Relaxed structures: Im-3m W(100) on Pm-3m BaMoO3(100)

8 cells of W(100) on 5 of BaMoO3(100), with [011] along [012]; the film is strained by +0.9% and +0.9% in the plane and −0.5% along its normal. The learned potential PET-MAD placed the film on the substrate, for up to three pairs of terminations. DFT then relaxed up to 6 Å on each side of the interface, with the rest of the substrate held and the rest of the film rigid, and the same atoms of each slab alone.

The strained slab of Im-3m W(100) alone (W64), relaxed in r2SCAN+rVV10:
64
Lattice="4.0299 8.0599 0 -8.0599 4.0299 0 0 0 24" pbc="T T F"
W -0.249 1.14 6.612
W -4.271 3.151 6.617
W -0.713 3.888 6.612
W 1.766 5.17 6.612
W -4.752 5.907 6.617
W -2.256 7.181 6.617
W 1.302 7.918 6.612
W -2.737 9.937 6.617
W -2.033 2.03 8.099
W 1.071 2.997 8.098
W -6.062 4.045 8.096
W -2.96 5.013 8.096
W -0.018 6.06 8.099
W 3.086 7.027 8.098
W -4.047 8.075 8.096
W -0.945 9.043 8.096
W 0.008 1.01 9.684
W -4.022 3.025 9.685
W -0.97 4.018 9.684
W 2.023 5.04 9.684
W -5 6.033 9.685
W -2.007 7.055 9.685
W 1.045 8.048 9.684
W -2.985 10.063 9.685
W -1.994 2.011 11.233
W 1.032 3.017 11.233
W -6.024 4.026 11.232
W -2.998 5.032 11.232
W 0.021 6.041 11.233
W 3.047 7.047 11.233
W -4.009 8.056 11.232
W -0.983 9.062 11.232
W 0.023 1.003 12.83
W -4.007 3.018 12.83
W -0.985 4.025 12.83
W 2.038 5.033 12.83
W -5.015 6.04 12.83
W -1.992 7.047 12.83
W 1.03 8.055 12.83
W -3 10.07 12.83
W -1.992 2.011 14.36
W 1.031 3.018 14.36
W -6.022 4.026 14.36
W -2.999 5.033 14.36
W 0.023 6.041 14.36
W 3.046 7.048 14.36
W -4.007 8.056 14.36
W -0.984 9.063 14.36
W 0.026 1.004 16.008
W -4.004 3.019 16.008
W -0.982 4.027 16.008
W 2.041 5.034 16.008
W -5.011 6.042 16.008
W -1.989 7.049 16.008
W 1.033 8.057 16.008
W -2.997 10.072 16.008
W -1.986 2.009 17.379
W 1.037 3.017 17.379
W -6.016 4.024 17.379
W -2.993 5.032 17.379
W 0.029 6.039 17.379
W 3.052 7.047 17.379
W -4.001 8.054 17.379
W -0.978 9.062 17.379
